Relaxed point defects in LiAl5Te2Sb4 (C2)

Each is one defect in a periodic cell, named by the atoms that it adds and removes. Nearby atoms may have rearranged, and its site needn't be the most stable one. Unless it was free, the lattice is the bulk crystal's, which may come from another functional.

One interstitial Sb atom (Al20Li4Sb17Te8, charge +3), loosely relaxed in r2SCAN+rVV10:
49
Lattice="-9.216 -3.0726 0.0032 0 -12.2906 0 -0.0324 -6.1453 12.3729" pbc="T T T"
Li -6.056 -6.23 0.086
Al -0.175 -6.105 0.072
Sb -7.27 -11.322 1.059
Sb -1.641 -1.609 1.49
Te -7.737 -7.684 1.593
Sb -1.59 -7.739 1.598
Te -7.858 -14.041 1.686
Te -4.51 -10.615 1.678
Te -4.603 -4.657 1.65
Al -3.023 -12.401 3.139
Al -0.107 -3.016 3.115
Al -6.055 -15.484 3.23
Al -3.032 -6.121 3.169
Al -0.134 -9.207 3.281
Al -6.189 -9.147 3.276
Sb -7.733 -16.923 4.656
Sb -4.649 -13.806 4.687
Sb -7.681 -10.776 4.735
Sb -1.661 -10.792 4.725
Sb -4.609 -7.613 4.71
Sb -1.538 -4.594 4.692
Al -3.104 -15.373 6.199
Al -0.057 -12.324 6.194
Al -0.049 -6.155 6.225
Al -6.198 -6.125 6.228
Al -6.142 -12.283 6.283
Al -3.184 -9.259 6.25
Sb -7.765 -13.827 7.713
Sb -1.535 -7.791 7.708
Sb -7.697 -7.714 7.725
Sb -4.618 -16.92 7.753
Sb -1.566 -13.863 7.75
Sb -4.665 -10.742 7.863
Al -0.06 -15.472 9.226
Al -6.156 -15.286 9.173
Al -3.129 -6.336 9.172
Al -3.107 -12.355 9.269
Al -9.176 -12.252 9.34
Al -6.248 -9.199 9.356
Sb -7.899 -16.768 10.73
Te -1.605 -17.03 10.771
Te -4.636 -13.898 10.803
Te -1.656 -10.705 10.836
Te -4.781 -7.533 10.823
Sb -7.608 -10.826 10.932
Li -5.016 -17.115 11.137
Li -2.976 -15.327 12.277
Li -3.338 -9.185 12.336
Al -0.122 -6.376 12.287

One interstitial Sb atom (Al20Li4Sb17Te8, charge -1), loosely relaxed in r2SCAN+rVV10:
49
Lattice="-9.216 -3.0726 0.0032 0 -12.2906 0 -0.0324 -6.1453 12.3729" pbc="T T T"
Al -0.104 -12.091 0.037
Li -6.133 -5.971 0.003
Sb -8.635 -12.784 1.042
Te -6.566 -14.675 1.115
Sb -1.742 -7.577 1.436
Sb -1.649 -1.44 1.421
Te -7.73 -7.596 1.516
Te -4.672 -10.675 1.615
Te -4.432 -4.771 1.751
Al -0.109 -2.887 3.007
Al -3.074 -12.217 3.053
Al -6.188 -9.15 3.105
Al -0.305 -8.953 3.305
Al -2.93 -6.175 3.286
Al -5.872 -15.532 3.37
Sb -7.763 -16.838 4.642
Sb -4.565 -13.686 4.696
Sb -1.688 -10.691 4.709
Sb -7.716 -10.623 4.66
Sb -4.696 -7.61 4.672
Sb -1.478 -4.467 4.681
Al -3.048 -15.238 6.199
Al -6.179 -12.176 6.175
Al -0.055 -12.18 6.177
Al -3.243 -9.194 6.219
Al -9.184 -9.07 6.223
Al -6.246 -6.061 6.188
Sb -4.719 -16.723 7.614
Sb -1.609 -7.613 7.562
Sb -7.778 -13.646 7.654
Sb -1.543 -13.729 7.755
Sb -4.726 -10.674 7.817
Sb -7.716 -7.55 7.801
Al -3.177 -6.069 8.979
Al -6.265 -15.181 9.171
Al -3.133 -12.239 9.25
Al -0.066 -9.013 9.215
Al -9.209 -18.265 9.337
Al -6.282 -9.142 9.35
Te -1.73 -16.856 10.586
Te -4.534 -7.581 10.589
Te -4.702 -13.716 10.734
Sb -7.578 -16.771 10.817
Te -1.572 -10.677 10.789
Sb -7.848 -10.64 10.878
Li -6.046 -18.403 12.329
Li -3.248 -15.375 12.26
Al -0.042 -12.332 12.356
Li -3.291 -9.202 12.37

One interstitial Sb atom (Al20Li4Sb17Te8, charge -3), loosely relaxed in r2SCAN+rVV10:
49
Lattice="-9.216 -3.0726 0.0032 0 -12.2906 0 -0.0324 -6.1453 12.3729" pbc="T T T"
Al -9.193 -9.407 0.033
Li -6.048 -6.146 0.025
Li -6.358 -12.355 0.134
Sb -1.581 -1.441 1.37
Te -4.634 -10.704 1.585
Te -7.728 -7.624 1.559
Sb -1.828 -7.401 1.673
Te -4.662 -4.514 1.708
Te -7.329 -14.066 2.077
Al -9.215 -12.17 2.77
Al -3.003 -12.232 3.026
Al -0.069 -2.857 3.023
Al -6.13 -9.152 3.11
Al -3.101 -5.853 3.278
Al -5.889 -15.479 3.574
Sb -7.754 -10.658 4.544
Sb -1.44 -10.685 4.489
Sb -4.657 -7.565 4.656
Sb -1.486 -4.372 4.735
Sb -7.71 -16.96 4.754
Sb -4.405 -13.689 4.806
Al -3.089 -9.258 5.993
Al -6.154 -12.142 6.079
Al -9.216 -15.293 6.19
Al -0.046 -6.053 6.2
Al -6.282 -6.213 6.3
Al -2.946 -15.225 6.398
Sb -4.775 -16.757 7.615
Sb -7.726 -13.593 7.619
Sb -1.681 -7.708 7.56
Sb -4.634 -10.649 7.672
Sb -1.382 -13.75 7.929
Sb -7.828 -7.624 7.908
Al -3.503 -6.367 8.947
Al -6.08 -14.969 9.166
Al -3.022 -12.144 9.195
Al -0.046 -9.016 9.24
Al -6.313 -9.284 9.282
Al -9.096 -18.26 9.721
Te -1.97 -17.26 10.343
Te -4.419 -13.668 10.747
Te -4.831 -7.729 10.74
Sb -7.296 -16.518 10.805
Te -1.503 -10.663 10.803
Sb -7.737 -10.759 10.922
Al -0.102 -18.256 12.255
Li -2.886 -15.474 12.266
Li -3.212 -9.193 12.325
Sb -0.039 -15.645 12.365

One interstitial Sb atom (Al20Li4Sb17Te8, charge +2, atomic moments summing to 0.5 μB), relaxed in r2SCAN+rVV10:
49
Lattice="-9.216 -3.0726 0.0032 0 -12.2906 0 -0.0324 -6.1453 12.3729" pbc="T T T"
Li -6.06 -6.223 0.076
Al -0.093 -6.119 0.125
Sb -6.933 -11.52 0.953
Sb -1.736 -1.677 1.492
Sb -1.583 -7.673 1.607
Te -7.734 -7.633 1.61
Te -4.305 -10.421 1.711
Te -4.658 -4.651 1.683
Te -7.992 -14.151 1.757
Al -3.025 -12.357 3.123
Al -0.14 -3.012 3.127
Al -6.135 -15.483 3.248
Al -6.229 -9.2 3.194
Al -0.134 -9.181 3.23
Al -3.084 -6.141 3.178
Sb -7.757 -16.948 4.704
Sb -4.673 -13.782 4.657
Sb -7.699 -10.781 4.717
Sb -1.633 -10.784 4.725
Sb -4.669 -7.656 4.693
Sb -1.571 -4.607 4.697
Al -3.124 -15.349 6.183
Al -0.058 -12.314 6.217
Al -3.192 -9.261 6.224
Al -6.201 -6.151 6.239
Al -0.052 -6.159 6.219
Al -6.152 -12.265 6.274
Sb -4.627 -16.909 7.741
Sb -7.76 -13.808 7.718
Sb -1.547 -7.793 7.697
Sb -7.717 -7.71 7.739
Sb -1.578 -13.863 7.761
Sb -4.667 -10.733 7.862
Al -6.174 -15.292 9.172
Al -3.126 -6.319 9.156
Al -0.038 -15.434 9.253
Al -9.196 -12.255 9.343
Al -3.101 -12.336 9.277
Al -6.262 -9.196 9.359
Te -1.585 -17.043 10.771
Sb -7.872 -16.732 10.752
Te -4.642 -13.891 10.788
Te -4.77 -7.527 10.806
Sb -7.628 -10.827 10.931
Te -1.637 -10.723 10.861
Li -4.952 -17.099 11.187
Li -2.881 -15.238 12.211
Li -3.393 -9.251 12.305
Al -0.166 -6.437 12.333

One interstitial Sb atom (Al20Li4Sb17Te8, charge -2, atomic moments summing to 0.4 μB), relaxed in r2SCAN+rVV10:
49
Lattice="-9.216 -3.0726 0.0032 0 -12.2906 0 -0.0324 -6.1453 12.3729" pbc="T T T"
Sb -8.825 -13.015 0.029
Li -6.017 -12.174 0.045
Al -9.161 -9.205 0.016
Sb -1.707 -1.525 1.42
Sb -1.664 -7.484 1.533
Te -4.494 -10.512 1.633
Te -7.724 -7.566 1.595
Te -4.725 -4.561 1.655
Te -6.988 -13.43 2.326
Al -0.043 -9.066 2.964
Al -0.148 -2.904 3.04
Al -3.051 -12.23 3.057
Al -6.167 -9.148 3.15
Al -3.101 -5.965 3.141
Al -5.972 -15.487 3.463
Sb -1.494 -10.712 4.558
Sb -4.67 -7.547 4.639
Sb -7.788 -16.915 4.682
Sb -7.784 -10.598 4.663
Sb -1.567 -4.45 4.688
Sb -4.452 -13.75 4.792
Al -3.126 -9.22 6.033
Al -6.16 -12.165 6.084
Al -0.042 -12.253 6.217
Al -6.28 -6.122 6.236
Al -0.073 -5.98 6.256
Al -2.946 -15.255 6.385
Sb -4.767 -16.762 7.649
Sb -7.719 -13.654 7.596
Sb -1.68 -7.681 7.591
Sb -4.636 -10.678 7.684
Sb -1.362 -13.827 7.948
Sb -7.785 -7.565 7.877
Al -3.51 -6.371 9.002
Al -6.105 -15.006 9.194
Al -3.015 -12.196 9.17
Al -0.05 -9.095 9.168
Al -6.35 -9.299 9.251
Al -8.991 -18.306 9.77
Te -2.011 -17.163 10.404
Te -4.462 -13.652 10.743
Te -4.837 -7.784 10.739
Sb -7.789 -10.83 10.843
Te -1.532 -10.661 10.777
Sb -7.348 -16.48 10.89
Al -0.383 -6.245 12.037
Li -2.911 -15.375 12.218
Li -6.141 -12.295 12.345
Li -3.263 -9.266 12.316

One interstitial Sb atom (Al20Li4Sb17Te8, charge -4, atomic moments summing to 0.3 μB), relaxed in r2SCAN+rVV10:
49
Lattice="-9.216 -3.0726 0.0032 0 -12.2906 0 -0.0324 -6.1453 12.3729" pbc="T T T"
Al -9.203 -9.535 0.033
Sb -0.011 -9.427 -0.001
Li -6.07 -6.143 0.021
Li -6.346 -12.357 0.124
Sb -1.579 -1.43 1.375
Te -7.74 -7.658 1.536
Te -4.633 -10.713 1.591
Sb -1.889 -7.384 1.731
Te -4.646 -4.534 1.72
Te -7.328 -14.071 2.06
Al -0.043 -9.094 2.757
Al -3.011 -12.244 3.04
Al -0.056 -2.87 3.002
Al -6.131 -9.148 3.102
Al -3.096 -5.844 3.333
Al -5.901 -15.481 3.547
Sb -7.757 -10.672 4.529
Sb -1.469 -10.671 4.497
Sb -7.714 -16.959 4.747
Sb -4.662 -7.559 4.666
Sb -1.464 -4.352 4.742
Sb -4.406 -13.718 4.813
Al -3.095 -9.239 6.001
Al -6.156 -12.151 6.055
Al -9.23 -15.295 6.165
Al -0.029 -6.052 6.189
Al -6.307 -6.229 6.29
Al -2.92 -15.233 6.415
Sb -4.752 -16.79 7.598
Sb -7.726 -13.603 7.596
Sb -1.669 -7.699 7.568
Sb -4.637 -10.658 7.662
Sb -1.354 -13.748 7.93
Sb -7.829 -7.621 7.91
Al -3.499 -6.386 8.985
Al -6.048 -14.977 9.11
Al -2.998 -12.133 9.18
Al -0.039 -9.037 9.238
Al -6.327 -9.304 9.272
Al -8.982 -18.195 9.746
Te -2.036 -17.234 10.392
Te -4.432 -13.636 10.713
Te -4.84 -7.775 10.749
Sb -7.194 -16.449 10.827
Te -1.48 -10.687 10.806
Sb -7.77 -10.741 10.925
Al -0.164 -18.207 12.215
Li -2.924 -15.419 12.292
Li -3.191 -9.218 12.344

One interstitial Al atom (Al21Li4Sb16Te8, charge +1), relaxed in r2SCAN+rVV10:
49
Lattice="-9.216 -3.0726 0.0032 0 -12.2906 0 -0.0324 -6.1453 12.3729" pbc="T T T"
Al -0.012 -12.302 0.019
Al -0.023 -6.206 0.017
Te -4.779 -10.633 1.55
Te -7.651 -7.669 1.506
Sb -1.645 -7.622 1.512
Sb -1.652 -1.485 1.48
Te -7.746 -13.761 1.59
Te -4.696 -4.566 1.657
Al -3.169 -12.104 2.98
Al -9.22 -6.076 2.997
Al -6.187 -15.316 3.15
Al -0.084 -9.049 3.097
Al -3.07 -6.056 3.106
Al -6.185 -9.161 3.178
Sb -4.646 -13.708 4.63
Al -1.571 -13.68 4.568
Sb -1.586 -10.649 4.646
Sb -4.643 -7.566 4.646
Sb -1.543 -4.512 4.646
Sb -7.724 -16.825 4.689
Sb -7.707 -10.697 4.686
Al -3.165 -15.331 6.232
Al -6.135 -12.166 6.238
Al -3.143 -9.123 6.202
Al -6.175 -6.088 6.235
Al -0.016 -6.062 6.21
Al -9.191 -15.186 6.283
Sb -1.564 -13.755 7.728
Sb -1.562 -7.623 7.711
Sb -4.689 -16.827 7.799
Sb -7.649 -13.668 7.799
Sb -4.637 -10.626 7.789
Sb -7.721 -7.596 7.751
Al -3.106 -12.228 9.245
Al -3.109 -6.123 9.235
Al -9.182 -18.3 9.302
Al -9.176 -12.104 9.323
Al -6.227 -9.122 9.33
Al -6.217 -15.275 9.352
Te -1.55 -16.857 10.802
Te -4.549 -13.79 10.77
Te -1.517 -10.703 10.808
Te -4.58 -7.637 10.778
Sb -7.664 -16.861 10.908
Sb -7.638 -10.692 10.941
Li -6.15 -18.481 12.364
Li -3.151 -15.378 12.371
Li -6.066 -12.297 12.359
Li -3.203 -9.287 12.365

One interstitial Al atom (Al21Li4Sb16Te8, charge +2, atomic moments summing to 0.4 μB), relaxed in r2SCAN+rVV10:
49
Lattice="-9.216 -3.0726 0.0032 0 -12.2906 0 -0.0324 -6.1453 12.3729" pbc="T T T"
Al -9.214 -15.365 0.043
Al -0.031 -6.205 0.001
Li -3.155 -3.117 0.013
Te -4.775 -10.643 1.529
Te -7.651 -7.667 1.488
Sb -1.649 -7.607 1.52
Te -7.728 -13.748 1.595
Te -4.697 -4.554 1.647
Sb -1.628 -1.469 1.574
Al -3.219 -12.078 3.003
Al -9.181 -6.129 3.006
Al -6.183 -15.315 3.135
Al -0.086 -9.055 3.084
Al -3.083 -6.042 3.095
Al -6.183 -9.169 3.172
Al -1.574 -13.685 4.54
Sb -4.642 -13.711 4.641
Sb -1.602 -10.656 4.639
Sb -4.636 -7.57 4.632
Sb -7.715 -16.849 4.67
Sb -7.717 -10.699 4.674
Sb -1.542 -4.498 4.651
Al -6.138 -12.151 6.237
Al -9.222 -9.133 6.225
Al -3.153 -9.121 6.214
Al -6.168 -6.107 6.236
Al -3.166 -15.329 6.256
Al -9.195 -15.204 6.269
Sb -1.562 -13.754 7.729
Sb -1.562 -7.621 7.707
Sb -4.684 -16.838 7.799
Sb -7.658 -13.673 7.776
Sb -4.65 -10.62 7.794
Sb -7.71 -7.603 7.761
Al -3.116 -12.213 9.241
Al -3.098 -6.128 9.245
Al -9.174 -18.315 9.308
Al -6.222 -15.279 9.334
Al -9.188 -12.11 9.317
Al -6.23 -9.127 9.352
Te -4.562 -13.784 10.744
Te -1.549 -16.859 10.817
Te -1.525 -10.697 10.809
Te -4.572 -7.64 10.786
Sb -7.661 -16.857 10.9
Sb -7.652 -10.705 10.949
Li -6.15 -18.485 12.347
Li -6.057 -12.289 12.35
Li -3.157 -15.359 12.359

Te in place of one Li atom (Al20Li3Sb16Te9, charge +1), relaxed in r2SCAN+rVV10:
48
Lattice="-9.216 -3.0726 0.0032 0 -12.2906 0 -0.0324 -6.1453 12.3729" pbc="T T T"
Li -6.089 -6.151 0.035
Li -3.131 -3.204 0.031
Al -0.004 -0.05 0.076
Al -9.207 -9.24 0.17
Sb -1.639 -7.67 1.488
Sb -1.705 -1.485 1.468
Te -7.747 -13.771 1.578
Te -7.734 -7.568 1.621
Te -4.705 -4.591 1.652
Te -4.408 -10.282 1.959
Al -6.226 -15.342 3.139
Al -0.125 -9.158 3.095
Al -3.082 -6.095 3.095
Al -0.166 -2.9 3.112
Al -3.053 -12.26 3.171
Al -6.297 -9.081 3.315
Sb -4.665 -13.787 4.619
Sb -1.581 -4.552 4.64
Sb -7.749 -16.842 4.674
Sb -7.755 -10.763 4.664
Sb -1.577 -10.698 4.711
Sb -4.648 -7.549 4.704
Al -3.106 -15.309 6.175
Al -6.148 -12.245 6.171
Al -0.024 -12.22 6.231
Al -3.138 -9.154 6.203
Al -0.036 -6.09 6.159
Al -6.17 -6.022 6.225
Sb -1.534 -13.818 7.746
Sb -7.725 -13.697 7.713
Sb -4.626 -10.735 7.728
Sb -7.691 -7.631 7.683
Sb -1.535 -7.648 7.687
Sb -4.636 -16.793 7.769
Al -6.148 -15.172 9.218
Al -3.08 -12.289 9.235
Al -6.32 -9.298 9.205
Al -3.068 -6.119 9.17
Al -9.179 -18.431 9.273
Al -9.193 -12.151 9.308
Te -4.429 -7.953 10.482
Te -1.519 -16.909 10.803
Sb -7.707 -16.693 10.761
Te -4.612 -13.736 10.774
Te -1.482 -10.787 10.809
Sb -7.676 -10.744 10.939
Te -5.41 -17.873 11.962
Li -3.158 -15.373 12.215

Te in place of one Li atom (Al20Li3Sb16Te9, charge -1), loosely relaxed in r2SCAN+rVV10:
48
Lattice="-9.216 -3.0726 0.0032 0 -12.2906 0 -0.0324 -6.1453 12.3729" pbc="T T T"
Li -3.25 -9.269 0.038
Al -9.211 -15.315 0.064
Al -9.178 -9.324 0.199
Li -2.737 -3.526 0.476
Sb -1.713 -7.653 1.54
Sb -1.607 -1.393 1.546
Te -7.728 -13.637 1.55
Te -7.726 -7.597 1.638
Te -4.821 -10.733 1.655
Te -4.786 -4.63 1.717
Al -6.24 -15.24 3.134
Al -3.11 -12.125 3.09
Al -0.12 -9.082 3.125
Al -0.087 -2.841 3.144
Al -6.136 -9.146 3.222
Al -3.098 -6.06 3.172
Sb -4.648 -13.705 4.586
Sb -1.563 -4.474 4.637
Sb -7.712 -16.768 4.71
Sb -7.745 -10.657 4.655
Sb -1.613 -10.63 4.691
Sb -4.641 -7.562 4.731
Al -3.157 -15.265 6.137
Al -6.154 -12.173 6.145
Al -0.068 -12.161 6.218
Al -0.042 -6.026 6.181
Al -3.121 -9.123 6.278
Al -6.178 -6.007 6.253
Sb -1.623 -13.756 7.688
Sb -7.732 -13.638 7.687
Sb -7.719 -7.585 7.731
Sb -1.604 -7.496 7.741
Sb -4.617 -16.769 7.757
Sb -4.74 -10.622 7.766
Al -0.07 -15.26 9.242
Al -6.218 -15.189 9.207
Al -3.147 -12.214 9.205
Al -9.147 -12 9.275
Al -3.313 -6.184 9.423
Al -6.118 -8.911 9.478
Te -3.636 -8.613 10.62
Te -1.303 -10.867 10.747
Te -1.606 -16.854 10.839
Sb -7.753 -16.738 10.78
Te -4.614 -13.754 10.761
Te -5.703 -18.767 10.894
Sb -7.617 -10.586 10.931
Li -6.174 -12.292 12.356

Te in place of one Li atom (Al20Li3Sb16Te9, charge -3), loosely relaxed in r2SCAN+rVV10:
48
Lattice="-9.216 -3.0726 0.0032 0 -12.2906 0 -0.0324 -6.1453 12.3729" pbc="T T T"
Al -9.028 -9.189 0.012
Sb -1.555 -7.445 1.405
Te -8.435 -14.063 1.505
Sb -1.827 -1.777 1.467
Te -7.617 -7.531 1.583
Te -4.729 -4.641 1.707
Te -5.498 -12.812 1.811
Te -4.039 -9.797 1.87
Al -3.229 -12.323 2.992
Al -0.279 -9.137 3.004
Al -5.999 -15.029 3.072
Al -3.047 -6.058 3.108
Al -0.041 -2.87 3.055
Al -6.112 -9.123 3.159
Sb -7.636 -16.669 4.541
Sb -7.617 -10.894 4.494
Sb -1.68 -10.749 4.623
Sb -1.441 -4.556 4.645
Sb -4.665 -7.497 4.715
Sb -4.365 -13.896 4.91
Al -0.02 -12.19 6.139
Al -9.113 -9.255 6.078
Al -3.184 -9.194 6.139
Al -6.056 -12.339 6.178
Al -6.202 -5.931 6.176
Al -2.901 -15.435 6.384
Sb -1.522 -7.706 7.587
Sb -7.671 -13.8 7.725
Sb -7.685 -7.592 7.659
Sb -4.629 -16.843 7.794
Sb -1.38 -13.814 7.81
Sb -4.665 -10.689 7.757
Al -3.158 -6.288 9.093
Al -3.047 -12.273 9.16
Al -9.157 -12.182 9.218
Al -6.228 -9.131 9.266
Al -9.001 -18.311 9.41
Al -6.229 -15.368 9.351
Te -1.636 -16.94 10.598
Te -4.642 -13.688 10.682
Te -1.477 -10.738 10.747
Te -4.668 -7.619 10.724
Sb -7.744 -10.663 10.848
Sb -7.402 -16.988 11.131
Li -2.976 -15.165 12.044
Al -0.447 -6.391 12.247
Li -6.128 -12.199 12.328
Li -3.375 -9.418 12.25

Te in place of one Li atom (Al20Li3Sb16Te9, charge +2, atomic moments summing to 0.5 μB), relaxed in r2SCAN+rVV10:
48
Lattice="-9.216 -3.0726 0.0032 0 -12.2906 0 -0.0324 -6.1453 12.3729" pbc="T T T"
Li -3.109 -3.168 0.015
Al -9.199 -3.126 0.015
Li -6.092 -6.155 0.059
Al -0.041 -6.168 0.125
Te -7.723 -13.779 1.539
Sb -1.656 -1.453 1.476
Sb -1.642 -7.661 1.557
Te -7.755 -7.599 1.615
Te -4.678 -4.563 1.638
Te -4.387 -10.276 1.981
Al -6.212 -15.345 3.131
Al -0.096 -9.18 3.102
Al -3.115 -6.074 3.12
Al -0.158 -2.92 3.102
Al -3.034 -12.274 3.188
Al -6.295 -9.057 3.327
Sb -4.665 -13.787 4.62
Sb -1.573 -4.552 4.645
Sb -7.752 -16.845 4.661
Sb -7.74 -10.764 4.66
Sb -1.567 -10.701 4.711
Sb -4.655 -7.532 4.729
Al -3.113 -15.317 6.174
Al -6.141 -12.246 6.18
Al -0.025 -12.232 6.227
Al -3.131 -9.155 6.197
Al -0.038 -6.101 6.158
Al -6.187 -6.009 6.24
Sb -1.55 -13.814 7.736
Sb -7.711 -13.721 7.708
Sb -4.615 -10.727 7.727
Sb -1.525 -7.671 7.688
Sb -7.698 -7.638 7.681
Sb -4.628 -16.8 7.783
Al -9.21 -18.447 9.245
Al -6.132 -15.175 9.229
Al -3.092 -12.293 9.235
Al -6.311 -9.296 9.196
Al -3.062 -6.149 9.157
Al -9.175 -12.175 9.299
Te -4.486 -7.91 10.531
Sb -7.754 -16.691 10.738
Te -1.535 -16.918 10.796
Te -4.615 -13.73 10.8
Te -1.507 -10.771 10.796
Sb -7.652 -10.765 10.919
Te -5.449 -17.805 11.983
Li -3.159 -15.388 12.22

Te in place of one Li atom (Al20Li3Sb16Te9, charge -2, atomic moments summing to 0.5 μB), loosely relaxed in r2SCAN+rVV10:
48
Lattice="-9.216 -3.0726 0.0032 0 -12.2906 0 -0.0324 -6.1453 12.3729" pbc="T T T"
Li -6.081 -6.071 0.012
Sb -1.577 -7.487 1.418
Sb -1.835 -1.703 1.396
Te -7.662 -7.553 1.583
Te -4.19 -10.083 1.719
Te -4.649 -4.619 1.699
Te -8.567 -14.24 1.775
Te -5.803 -12.959 1.766
Al -3.282 -12.33 2.952
Al -0.078 -2.849 3.034
Al -6.104 -9.125 3.141
Al -0.287 -9.084 3.081
Al -3.008 -6.054 3.115
Al -5.933 -15.143 3.183
Sb -7.611 -10.849 4.524
Sb -7.639 -16.727 4.565
Sb -1.707 -10.763 4.623
Sb -1.439 -4.526 4.645
Sb -4.625 -7.526 4.675
Sb -4.384 -13.826 4.902
Al -9.227 -15.247 6.129
Al -9.104 -9.21 6.091
Al -6.071 -12.289 6.217
Al -3.157 -9.192 6.156
Al -6.164 -5.976 6.162
Al -2.885 -15.373 6.361
Sb -1.489 -7.687 7.588
Sb -7.666 -13.795 7.726
Sb -7.659 -7.583 7.666
Sb -4.615 -16.814 7.75
Sb -1.367 -13.777 7.807
Sb -4.645 -10.658 7.781
Al -3.124 -6.242 9.064
Al -3.042 -12.26 9.179
Al -9.129 -12.165 9.228
Al -6.217 -15.368 9.346
Al -6.192 -9.089 9.284
Al -8.976 -18.277 9.379
Te -1.589 -16.892 10.578
Te -4.636 -13.695 10.694
Te -4.636 -7.543 10.713
Te -1.467 -10.719 10.757
Sb -7.672 -10.661 10.854
Sb -7.409 -16.983 11.125
Li -2.963 -15.174 12.051
Li -3.366 -9.38 12.187
Al -0.374 -6.344 12.16
Al -9.099 -15.363 12.369

Te in place of one Al atom (Al19Li4Sb16Te9, charge +3), relaxed in r2SCAN+rVV10:
48
Lattice="-9.216 -3.0726 0.0032 0 -12.2906 0 -0.0324 -6.1453 12.3729" pbc="T T T"
Li -6.053 -6.225 0.011
Al -9.211 -3.18 0.019
Al -0.157 -6.064 0.143
Te -5.521 -10.585 0.818
Sb -1.697 -7.723 1.488
Sb -1.642 -1.629 1.46
Te -7.882 -7.461 1.565
Te -4.657 -4.616 1.623
Te -7.827 -13.922 1.718
Al -6.356 -9.141 2.933
Te -3.098 -12.069 3.061
Al -0.073 -9.052 3.108
Al -3.037 -6.08 3.106
Al -6.094 -15.393 3.153
Al -0.097 -2.884 3.233
Sb -4.645 -7.703 4.474
Sb -7.668 -10.673 4.631
Sb -7.606 -16.863 4.719
Sb -1.524 -4.558 4.689
Sb -4.579 -13.821 4.771
Sb -1.389 -10.639 4.84
Al -6.104 -12.132 6.203
Al -9.174 -9.132 6.216
Al -3.15 -9.119 6.167
Al -6.058 -6.164 6.167
Al -9.076 -15.366 6.31
Al -2.9 -15.306 6.313
Sb -4.578 -16.812 7.71
Sb -7.633 -13.677 7.736
Sb -1.504 -7.648 7.675
Sb -4.561 -10.668 7.756
Sb -7.614 -7.61 7.754
Sb -1.354 -13.78 7.899
Al -5.994 -15.14 9.228
Al -2.979 -12.187 9.231
Al -2.992 -6.074 9.171
Al -9.114 -12.094 9.307
Al -6.137 -9.169 9.289
Al -8.979 -18.386 9.452
Te -4.446 -13.693 10.74
Te -4.563 -7.543 10.658
Te -1.518 -10.599 10.818
Te -1.465 -16.865 10.857
Sb -7.556 -10.712 10.927
Sb -7.547 -16.463 10.995
Li -6.511 -18.964 12.148
Li -3.285 -15.473 12.312
Li -3.362 -9.24 12.287

Sb in place of one Li atom (Al20Li3Sb17Te8, charge +4), relaxed in r2SCAN+rVV10:
48
Lattice="-9.216 -3.0726 0.0032 0 -12.2906 0 -0.0324 -6.1453 12.3729" pbc="T T T"
Li -6.055 -6.11 0.05
Al -9.184 -9.349 0.505
Sb -4.578 -13.616 1.036
Te -7.805 -13.731 1.505
Sb -1.615 -13.556 1.589
Te -4.662 -10.664 1.613
Sb -1.787 -7.74 1.556
Te -4.6 -4.484 1.621
Te -7.716 -7.532 1.666
Al -6.303 -15.331 3.133
Al -0.121 -9.055 3.134
Al -6.227 -9.166 3.22
Al -3.068 -6.084 3.165
Al -0.202 -2.971 3.177
Al -3.027 -12.013 3.278
Sb -4.676 -13.736 4.546
Sb -4.678 -7.573 4.647
Sb -7.791 -16.853 4.658
Sb -7.751 -10.672 4.67
Sb -1.601 -4.574 4.713
Sb -1.521 -10.557 4.793
Al -3.237 -15.35 6.116
Al -6.119 -12.158 6.105
Al -0.034 -12.202 6.211
Al -9.213 -9.108 6.245
Al -3.153 -9.07 6.231
Al -6.225 -6.069 6.196
Sb -1.667 -13.811 7.559
Sb -7.653 -13.669 7.596
Sb -4.664 -10.641 7.736
Sb -1.552 -7.598 7.718
Sb -4.732 -16.818 7.778
Sb -7.692 -7.56 7.805
Al -3.165 -12.332 9.112
Al -0.133 -15.238 9.165
Al -6.159 -15.094 9.213
Al -9.071 -12.09 9.182
Al -3.053 -6.029 9.181
Al -6.282 -9.215 9.318
Te -1.063 -11.16 10.493
Sb -8.128 -16.348 10.62
Te -4.207 -7.99 10.598
Te -1.589 -16.786 10.789
Te -4.608 -13.71 10.783
Sb -7.663 -10.743 10.957
Li -3.247 -15.383 12.266
Li -2.589 -9.632 12.323
Al -0.068 -6.106 12.257

Sb in place of one Li atom (Al20Li3Sb17Te8, charge -2), loosely relaxed in r2SCAN+rVV10:
48
Lattice="-9.216 -3.0726 0.0032 0 -12.2906 0 -0.0324 -6.1453 12.3729" pbc="T T T"
Al -0.011 -12.228 0.03
Li -3.245 -9.252 0.008
Al -9.075 -9.424 0.165
Li -2.566 -3.663 0.497
Te -7.749 -13.619 1.541
Sb -1.712 -7.634 1.519
Sb -1.633 -1.38 1.518
Te -4.842 -10.703 1.64
Te -7.739 -7.597 1.632
Te -4.784 -4.572 1.685
Al -6.246 -15.213 3.128
Al -3.132 -12.116 3.068
Al -0.154 -9.075 3.12
Al -3.121 -6.033 3.137
Al -0.109 -2.817 3.125
Al -6.162 -9.126 3.23
Sb -4.675 -13.658 4.592
Sb -1.61 -4.436 4.611
Sb -7.725 -16.751 4.694
Sb -7.796 -10.633 4.659
Sb -1.643 -10.622 4.689
Sb -4.655 -7.532 4.72
Al -3.181 -15.221 6.144
Al -6.194 -12.132 6.16
Al -0.085 -12.149 6.22
Al -0.113 -5.99 6.174
Al -3.147 -9.1 6.269
Al -6.197 -5.983 6.262
Sb -1.637 -13.725 7.715
Sb -7.751 -13.628 7.702
Sb -7.76 -7.575 7.706
Sb -4.622 -16.744 7.751
Sb -4.766 -10.574 7.776
Sb -1.651 -7.487 7.754
Al -6.235 -15.204 9.225
Al -3.152 -12.131 9.235
Al -0.032 -15.222 9.262
Al -9.209 -12.007 9.299
Al -6.132 -8.863 9.496
Al -3.375 -6.22 9.459
Te -3.485 -8.82 10.638
Te -1.173 -10.988 10.736
Sb -7.577 -16.886 10.842
Te -1.599 -16.837 10.808
Te -4.625 -13.718 10.75
Sb -7.644 -10.591 10.909
Sb -5.512 -18.997 10.995
Li -6.19 -12.267 12.358
